Relaxed crystal structures

Mg15PdHf8O32 (P1), relaxed in r2SCAN:
{"group": "P1", "cell": {"a": 10.95, "b": 8.304, "c": 8.449, "alpha": 75.85, "beta": 79.1, "gamma": 99.07}, "sites": [["Pd", "1a", 0.3663, 0.2137, 0.7287], ["Mg", "1a", 0.1361, 0.1341, 0.6158], ["Mg", "1a", 0.8572, 0.3636, 0.8833], ["Mg", "1a", 0.6455, 0.2586, 0.7484], ["Mg", "1a", 0.3541, 0.4882, 0.0064], ["Mg", "1a", 0.1502, 0.3826, 0.8617], ["Mg", "1a", 0.854, 0.6129, 0.1335], ["Mg", "1a", 0.6463, 0.5125, 0.9885], ["Mg", "1a", 0.3534, 0.7385, 0.2628], ["Mg", "1a", 0.1465, 0.6336, 0.1155], ["Mg", "1a", 0.8529, 0.8631, 0.3869], ["Mg", "1a", 0.6459, 0.7632, 0.2423], ["Mg", "1a", 0.3534, 0.9975, 0.5141], ["Mg", "1a", 0.1473, 0.8874, 0.3663], ["Mg", "1a", 0.8533, 0.1143, 0.6339], ["Mg", "1a", 0.6429, 0.0104, 0.4952], ["Hf", "1a", 0.0017, -0.0048, 0.0022], ["Hf", "1a", 0.502, 0.1244, 0.1318], ["Hf", "1a", -0.0007, 0.2491, 0.2488], ["Hf", "1a", 0.4982, 0.3818, 0.3679], ["Hf", "1a", -0.002, 0.5004, 0.4988], ["Hf", "1a", 0.4931, 0.6285, 0.6283], ["Hf", "1a", 0.0016, 0.7473, 0.75], ["Hf", "1a", 0.4979, 0.8761, 0.8773], ["O", "1a", 0.1717, 0.1488, 0.8365], ["O", "1a", 0.3181, 0.2426, 0.5035], ["O", "1a", 0.4478, 0.1078, 0.9151], ["O", "1a", 0.0449, 0.2678, 0.4768], ["O", "1a", 0.6668, 0.2835, 0.9698], ["O", "1a", 0.8343, 0.3418, 0.6606], ["O", "1a", 0.9537, 0.2281, 0.0173], ["O", "1a", 0.5443, 0.3758, 0.6054], ["O", "1a", 0.1634, 0.4056, 0.0906], ["O", "1a", 0.3286, 0.5003, 0.7791], ["O", "1a", 0.4518, 0.3588, 0.1437], ["O", "1a", 0.0504, 0.5157, 0.7257], ["O", "1a", 0.6628, 0.5381, 0.2121], ["O", "1a", 0.8376, 0.5903, 0.9103], ["O", "1a", 0.9476, 0.48, 0.2718], ["O", "1a", 0.5518, 0.6465, 0.8506], ["O", "1a", 0.1618, 0.66, 0.3392], ["O", "1a", 0.3374, 0.7143, 0.0396], ["O", "1a", 0.452, 0.6105, 0.3976], ["O", "1a", 0.0525, 0.7664, 0.976], ["O", "1a", 0.6632, 0.7844, 0.4654], ["O", "1a", 0.8391, 0.8395, 0.1613], ["O", "1a", 0.9478, 0.7308, 0.5252], ["O", "1a", 0.5537, 0.8964, 0.1011], ["O", "1a", 0.1633, 0.9111, 0.5903], ["O", "1a", 0.3386, 0.9642, 0.2922], ["O", "1a", 0.4516, 0.8607, 0.6463], ["O", "1a", 0.0522, 0.0186, 0.2273], ["O", "1a", 0.6624, 0.0345, 0.7186], ["O", "1a", 0.8345, 0.0905, 0.4097], ["O", "1a", 0.9499, 0.9821, 0.7738], ["O", "1a", 0.5471, 0.1482, 0.3608]]}

Mg16Hf7TcO32 (C2/m), relaxed in r2SCAN:
{"group": "C2/m", "cell": {"a": 10.245, "b": 13.168, "c": 10.976, "beta": 106.55}, "sites": [["Mg", "4i", 0.2389, 0, 0.3538], ["Mg", "4i", 0.2642, 0, 0.6478], ["Mg", "8j", 0.2373, 0.3759, 0.8542], ["Mg", "8j", 0.2388, 0.2502, 0.3533], ["Mg", "8j", 0.2415, 0.124, 0.8558], ["Hf", "2a", 0, 0, 0], ["Hf", "4g", 0, 0.2507, 0], ["Hf", "4h", 0, 0.1244, 0.5], ["Hf", "4h", 0, 0.3747, 0.5], ["Tc", "2b", 0, 0.5, 0], ["O", "4i", 0.1023, 0, 0.4466], ["O", "4i", 0.1609, 0, 0.1628], ["O", "4i", 0.3441, 0, 0.8394], ["O", "4i", 0.3967, 0, 0.5514], ["O", "8j", 0.1025, 0.378, 0.9504], ["O", "8j", 0.103, 0.1255, 0.9475], ["O", "8j", 0.1031, 0.2497, 0.4478], ["O", "8j", 0.1603, 0.3749, 0.6634], ["O", "8j", 0.1619, 0.124, 0.6637], ["O", "8j", 0.1615, 0.2495, 0.1624]]}

Mg16Hf7TcO32 (C2/m), relaxed in HSEsol:
{"group": "C2/m", "cell": {"a": 10.181, "b": 13.087, "c": 10.912, "beta": 106.62}, "sites": [["Mg", "4i", 0.2389, 0, 0.3538], ["Mg", "4i", 0.2646, 0, 0.6481], ["Mg", "8j", 0.2371, 0.3759, 0.8545], ["Mg", "8j", 0.2388, 0.2502, 0.3533], ["Mg", "8j", 0.2416, 0.1238, 0.8559], ["Hf", "2a", 0, 0, 0], ["Hf", "4g", 0, 0.251, 0], ["Hf", "4h", 0, 0.1244, 0.5], ["Hf", "4h", 0, 0.3746, 0.5], ["Tc", "2b", 0, 0.5, 0], ["O", "4i", 0.1023, 0, 0.447], ["O", "4i", 0.1609, 0, 0.1629], ["O", "4i", 0.3451, 0, 0.8399], ["O", "4i", 0.3966, 0, 0.5509], ["O", "8j", 0.102, 0.3789, 0.9509], ["O", "8j", 0.1031, 0.1257, 0.948], ["O", "8j", 0.1032, 0.2497, 0.4483], ["O", "8j", 0.1603, 0.3749, 0.6636], ["O", "8j", 0.162, 0.1239, 0.6638], ["O", "8j", 0.1616, 0.2495, 0.1623]]}

Mg16Hf7TaO32 (C2/m), relaxed in r2SCAN:
{"group": "C2/m", "cell": {"a": 10.244, "b": 13.242, "c": 10.954, "beta": 106.52}, "sites": [["Mg", "4i", 0.239, 0, 0.3535], ["Mg", "4i", 0.2621, 0, 0.6465], ["Mg", "8j", 0.2377, 0.3758, 0.8545], ["Mg", "8j", 0.2393, 0.2498, 0.3539], ["Mg", "8j", 0.2411, 0.1261, 0.856], ["Hf", "2a", 0, 0, 0], ["Hf", "4g", 0, 0.249, 0], ["Hf", "4h", 0, 0.1247, 0.5], ["Hf", "4h", 0, 0.3749, 0.5], ["Ta", "2b", 0, 0.5, 0], ["O", "4i", 0.1028, 0, 0.4477], ["O", "4i", 0.1616, 0, 0.1631], ["O", "4i", 0.3452, 0, 0.8416], ["O", "4i", 0.3975, 0, 0.5525], ["O", "8j", 0.1033, 0.1241, 0.9475], ["O", "8j", 0.1031, 0.2495, 0.4484], ["O", "8j", 0.1035, 0.3727, 0.9508], ["O", "8j", 0.1604, 0.3752, 0.663], ["O", "8j", 0.1612, 0.2487, 0.1637], ["O", "8j", 0.1623, 0.124, 0.6639]]}

Mg15AuHf8O32 (P1), relaxed in r2SCAN:
{"group": "P1", "cell": {"a": 11.039, "b": 8.332, "c": 8.429, "alpha": 75.91, "beta": 79.19, "gamma": 99.45}, "sites": [["Au", "1a", 0.3625, 0.1893, 0.7387], ["Mg", "1a", 0.1358, 0.1349, 0.6106], ["Mg", "1a", 0.8568, 0.3634, 0.8847], ["Mg", "1a", 0.6491, 0.2632, 0.7435], ["Mg", "1a", 0.3532, 0.4829, 0.0112], ["Mg", "1a", 0.1535, 0.3916, 0.8559], ["Mg", "1a", 0.8536, 0.6116, 0.1356], ["Mg", "1a", 0.6475, 0.5108, 0.9887], ["Mg", "1a", 0.3535, 0.7361, 0.264], ["Mg", "1a", 0.148, 0.637, 0.1119], ["Mg", "1a", 0.8523, 0.8623, 0.3887], ["Mg", "1a", 0.6468, 0.762, 0.2425], ["Mg", "1a", 0.3524, 0.9889, 0.5156], ["Mg", "1a", 0.1483, 0.889, 0.3624], ["Mg", "1a", 0.8532, 0.1142, 0.6347], ["Mg", "1a", 0.6443, 0.0105, 0.4952], ["Hf", "1a", -0.0033, -0.0035, 0.0026], ["Hf", "1a", 0.5053, 0.1231, 0.1351], ["Hf", "1a", -0.0018, 0.2501, 0.2473], ["Hf", "1a", 0.5018, 0.3815, 0.3717], ["Hf", "1a", -0.0011, 0.5011, 0.498], ["Hf", "1a", 0.498, 0.6249, 0.628], ["Hf", "1a", 0.0001, 0.7486, 0.7497], ["Hf", "1a", 0.5028, 0.8703, 0.8787], ["O", "1a", 0.1564, 0.1612, 0.8316], ["O", "1a", 0.3208, 0.2332, 0.5043], ["O", "1a", 0.4507, 0.1002, 0.9191], ["O", "1a", 0.0462, 0.2704, 0.4746], ["O", "1a", 0.6665, 0.2836, 0.9683], ["O", "1a", 0.8375, 0.3408, 0.6615], ["O", "1a", 0.9456, 0.2247, 0.0242], ["O", "1a", 0.5623, 0.3988, 0.5944], ["O", "1a", 0.1616, 0.4087, 0.0872], ["O", "1a", 0.3353, 0.4894, 0.7816], ["O", "1a", 0.4532, 0.3559, 0.1459], ["O", "1a", 0.0512, 0.5193, 0.7255], ["O", "1a", 0.6628, 0.5376, 0.2116], ["O", "1a", 0.8384, 0.5887, 0.9118], ["O", "1a", 0.9473, 0.4798, 0.2719], ["O", "1a", 0.5565, 0.6475, 0.8508], ["O", "1a", 0.1621, 0.6615, 0.3373], ["O", "1a", 0.3399, 0.7114, 0.0395], ["O", "1a", 0.4509, 0.607, 0.3987], ["O", "1a", 0.0532, 0.7714, 0.9751], ["O", "1a", 0.6633, 0.7874, 0.4642], ["O", "1a", 0.8377, 0.8368, 0.1634], ["O", "1a", 0.9474, 0.7295, 0.5241], ["O", "1a", 0.5559, 0.8955, 0.1033], ["O", "1a", 0.162, 0.911, 0.5887], ["O", "1a", 0.3403, 0.9621, 0.2917], ["O", "1a", 0.4526, 0.8573, 0.6486], ["O", "1a", 0.0528, 0.0208, 0.2247], ["O", "1a", 0.6627, 0.0371, 0.7179], ["O", "1a", 0.8359, 0.0895, 0.411], ["O", "1a", 0.9462, 0.9778, 0.7729], ["O", "1a", 0.5497, 0.1482, 0.362]]}

Mg16Hf7ZrO32 (C2/m), relaxed in r2SCAN:
{"group": "C2/m", "cell": {"a": 10.271, "b": 13.223, "c": 10.975, "beta": 106.36}, "sites": [["Mg", "4i", 0.239, 0, 0.3539], ["Mg", "4i", 0.2603, 0, 0.6456], ["Mg", "8j", 0.2387, 0.1254, 0.8538], ["Mg", "8j", 0.239, 0.2499, 0.354], ["Mg", "8j", 0.2394, 0.3749, 0.8538], ["Hf", "2a", 0, 0, 0], ["Hf", "4g", 0, 0.2497, 0], ["Hf", "4h", 0, 0.1251, 0.5], ["Hf", "4h", 0, 0.3751, 0.5], ["Zr", "2b", 0, 0.5, 0], ["O", "4i", 0.1031, 0, 0.4481], ["O", "4i", 0.1608, 0, 0.163], ["O", "4i", 0.3379, 0, 0.8369], ["O", "4i", 0.3972, 0, 0.5524], ["O", "8j", 0.1029, 0.1247, 0.9479], ["O", "8j", 0.1029, 0.25, 0.4479], ["O", "8j", 0.1034, 0.3737, 0.9478], ["O", "8j", 0.1607, 0.1252, 0.6628], ["O", "8j", 0.1606, 0.2499, 0.1632], ["O", "8j", 0.1609, 0.3751, 0.6628]]}

Mg15PtHf8O32 (P1), relaxed in r2SCAN:
{"group": "P1", "cell": {"a": 10.951, "b": 8.302, "c": 8.453, "alpha": 75.71, "beta": 79.01, "gamma": 98.92}, "sites": [["Pt", "1a", 0.3683, 0.2093, 0.7247], ["Mg", "1a", 0.1347, 0.1328, 0.6157], ["Mg", "1a", 0.858, 0.3632, 0.8839], ["Mg", "1a", 0.6476, 0.2586, 0.7502], ["Mg", "1a", 0.355, 0.4896, 0.006], ["Mg", "1a", 0.1516, 0.3815, 0.8616], ["Mg", "1a", 0.8536, 0.612, 0.1338], ["Mg", "1a", 0.6461, 0.5132, 0.9888], ["Mg", "1a", 0.3544, 0.7391, 0.2625], ["Mg", "1a", 0.1463, 0.6325, 0.1161], ["Mg", "1a", 0.8532, 0.8625, 0.3865], ["Mg", "1a", 0.6454, 0.7636, 0.2415], ["Mg", "1a", 0.3532, 0.9981, 0.5172], ["Mg", "1a", 0.1483, 0.8871, 0.3663], ["Mg", "1a", 0.853, 0.1134, 0.6338], ["Mg", "1a", 0.643, 0.0098, 0.4952], ["Hf", "1a", 0.002, -0.0064, 0.0025], ["Hf", "1a", 0.5024, 0.1244, 0.1338], ["Hf", "1a", -0.0001, 0.2485, 0.2487], ["Hf", "1a", 0.4978, 0.3818, 0.3683], ["Hf", "1a", -0.0015, 0.5, 0.4987], ["Hf", "1a", 0.4941, 0.6281, 0.6288], ["Hf", "1a", 0.0021, 0.7461, 0.75], ["Hf", "1a", 0.4946, 0.8795, 0.8743], ["O", "1a", 0.1747, 0.1449, 0.8357], ["O", "1a", 0.3146, 0.2485, 0.5014], ["O", "1a", 0.4466, 0.114, 0.9171], ["O", "1a", 0.0442, 0.2667, 0.4764], ["O", "1a", 0.6678, 0.2833, 0.9714], ["O", "1a", 0.8353, 0.3409, 0.6617], ["O", "1a", 0.9561, 0.2278, 0.0158], ["O", "1a", 0.5466, 0.3725, 0.6058], ["O", "1a", 0.1642, 0.4047, 0.091], ["O", "1a", 0.3284, 0.5036, 0.779], ["O", "1a", 0.4524, 0.3599, 0.1442], ["O", "1a", 0.0511, 0.5149, 0.7256], ["O", "1a", 0.6627, 0.5381, 0.2124], ["O", "1a", 0.8377, 0.59, 0.9104], ["O", "1a", 0.9481, 0.4798, 0.2716], ["O", "1a", 0.551, 0.648, 0.8516], ["O", "1a", 0.1624, 0.6595, 0.3394], ["O", "1a", 0.3365, 0.716, 0.039], ["O", "1a", 0.4531, 0.6109, 0.3981], ["O", "1a", 0.0525, 0.7651, 0.9758], ["O", "1a", 0.6641, 0.7838, 0.4647], ["O", "1a", 0.8394, 0.8395, 0.1605], ["O", "1a", 0.9478, 0.7299, 0.5257], ["O", "1a", 0.5522, 0.8967, 0.0998], ["O", "1a", 0.163, 0.9108, 0.5902], ["O", "1a", 0.3391, 0.9642, 0.2941], ["O", "1a", 0.4532, 0.8588, 0.6433], ["O", "1a", 0.0523, 0.0173, 0.2273], ["O", "1a", 0.6616, 0.0345, 0.719], ["O", "1a", 0.8345, 0.09, 0.4094], ["O", "1a", 0.9505, 0.9824, 0.774], ["O", "1a", 0.547, 0.1484, 0.3611]]}

AgMg15Hf8O32 (Cm), relaxed in r2SCAN:
{"group": "Cm", "cell": {"a": 10.316, "b": 13.217, "c": 11.024, "beta": 106.63}, "sites": [["Ag", "2a", 0, 0, 0], ["Mg", "2a", 0.0125, 0, 0.2873], ["Mg", "2a", 0.492, 0, 0.9949], ["Mg", "2a", 0.5145, 0, 0.2886], ["Mg", "4b", 0.0163, 0.2483, 0.2877], ["Mg", "4b", 0.0195, 0.3747, 0.7899], ["Mg", "4b", 0.0207, 0.1267, 0.7848], ["Mg", "4b", 0.4944, 0.126, 0.4948], ["Mg", "4b", 0.4949, 0.2518, 0.9951], ["Mg", "4b", 0.4972, 0.3753, 0.497], ["Hf", "2a", 0.2581, 0, 0.6395], ["Hf", "2a", 0.7543, 0, 0.6393], ["Hf", "4b", 0.2523, 0.3751, 0.1462], ["Hf", "4b", 0.2573, 0.2502, 0.6408], ["Hf", "4b", 0.2593, 0.1272, 0.1396], ["O", "2a", 0.0974, 0, 0.477], ["O", "2a", 0.1509, 0, 0.1932], ["O", "2a", 0.3596, 0, 0.0918], ["O", "2a", 0.4182, 0, 0.8033], ["O", "2a", 0.5936, 0, 0.4799], ["O", "2a", 0.6505, 0, 0.1987], ["O", "2a", 0.8492, 0, 0.0989], ["O", "2a", 0.9221, 0, 0.7993], ["O", "4b", 0.0927, 0.3751, 0.9819], ["O", "4b", 0.0961, 0.2504, 0.4788], ["O", "4b", 0.1164, 0.1373, 0.969], ["O", "4b", 0.1523, 0.2465, 0.1945], ["O", "4b", 0.1536, 0.1246, 0.6893], ["O", "4b", 0.1551, 0.3752, 0.695], ["O", "4b", 0.3593, 0.3755, 0.5891], ["O", "4b", 0.3602, 0.1257, 0.5889], ["O", "4b", 0.3625, 0.253, 0.0942], ["O", "4b", 0.4146, 0.3748, 0.308], ["O", "4b", 0.4168, 0.2502, 0.804], ["O", "4b", 0.4177, 0.1257, 0.3045]]}

Mg16Hf7NbO32 (C2/m), relaxed in r2SCAN:
{"group": "C2/m", "cell": {"a": 10.253, "b": 13.234, "c": 10.957, "beta": 106.56}, "sites": [["Mg", "4i", 0.2388, 0, 0.3536], ["Mg", "4i", 0.2617, 0, 0.646], ["Mg", "8j", 0.2392, 0.2499, 0.354], ["Mg", "8j", 0.2385, 0.3756, 0.8544], ["Mg", "8j", 0.2411, 0.126, 0.8563], ["Hf", "2a", 0, 0, 0], ["Hf", "4g", 0, 0.2496, 0], ["Hf", "4h", 0, 0.1248, 0.5], ["Hf", "4h", 0, 0.375, 0.5], ["Nb", "2b", 0, 0.5, 0], ["O", "4i", 0.103, 0, 0.448], ["O", "4i", 0.1613, 0, 0.1633], ["O", "4i", 0.3455, 0, 0.8413], ["O", "4i", 0.3976, 0, 0.5527], ["O", "8j", 0.1034, 0.1241, 0.9478], ["O", "8j", 0.1031, 0.2495, 0.4484], ["O", "8j", 0.104, 0.3725, 0.9499], ["O", "8j", 0.1609, 0.2491, 0.1638], ["O", "8j", 0.1607, 0.3751, 0.6628], ["O", "8j", 0.1621, 0.124, 0.664]]}
